MgCdHg4P4 (C2/m)

This crystal was derived from MgZn2P2 (P-3m1; itself a constructed crystal) by replacing 50% of the Mg by Cd in an ordered pattern, then replacing Zn by Hg.

How was it computed?
We optimised the atoms and lattice with plane-wave r2SCAN in VASP, keeping the symmetry. For comparison we relaxed it with PBEsol (VASP) and the machine-learned potential MACE-MPA-0.

Computing times, on virtual CPUs of a shared Intel Xeon server
Method | k-points | One run
r2SCAN (VASP) | 8×5×8 | not given
r2SCAN (GPAW) | 8×5×8 | 16 min on 8 CPUs
PBEsol (VASP) | 8×5×8 | not given
HLE17 (VASP) | 8×5×8 | not given
HSE06 (VASP) | 8×6×8 | not given
MACE-MPA-0 | n/a | under 1 s on 1 CPU
One run is the wall time to compute the 10-atom cell from scratch, at fixed geometry with those k-points, plus any analysis of its bands, orbitals and charges, which differs between methods. HSE06 (VASP) takes its exact exchange from every second k-point along each axis.

A machine-learned potential finds that this structure, once disturbed, distorts and gains at least 163 meV per atom. The formation energy's elemental references include orthorhombic P. The density of states is a broadened average over interpolated bands, and can be 20% or more from the value at the Fermi level itself. A review of the runs doubts the density of states from r2SCAN (VASP), as the average over energy may be far from the value at the Fermi level itself, and can even change the other way.

Where are the atoms?
data_MgCdHg4P4
_symmetry_space_group_name_H-M 'C2/m'
_symmetry_Int_Tables_number 12
_cell_length_a 15.823
_cell_length_b 4.035
_cell_length_c 7.698
_cell_angle_alpha 90
_cell_angle_beta 115.76
_cell_angle_gamma 90
loop_
_atom_site_label
_atom_site_fract_x
_atom_site_fract_y
_atom_site_fract_z
Cd1 0 0 0
Mg1 0 0.5 0.5
P1 0.1103 0 0.4833
P2 0.3881 0 0.0208
Hg1 0.3298 0 0.654
Hg2 0.818 0 0.1527

What is known of its stability?
At 0 K, MACE-MPA-0 finds it unstable, with imaginary vibration at the zone centre (down to 44i cm⁻¹). In r2SCAN it is unstable against its elements.

What does the calculation predict?
Property | Method and value
Formation energy (eV/atom) | r2SCAN gives 0.135, PBEsol gives 0.117, MACE-MPA-0 gives 0.134
Volume per atom (Å³) | r2SCAN gives 22.13, PBEsol gives 20.98, MACE-MPA-0 gives 23.12
Density of states at E_F (states/eV per atom) | r2SCAN gives 0.14, PBEsol gives 0.24

It has no band gap in r2SCAN. It has none in HSE06 either.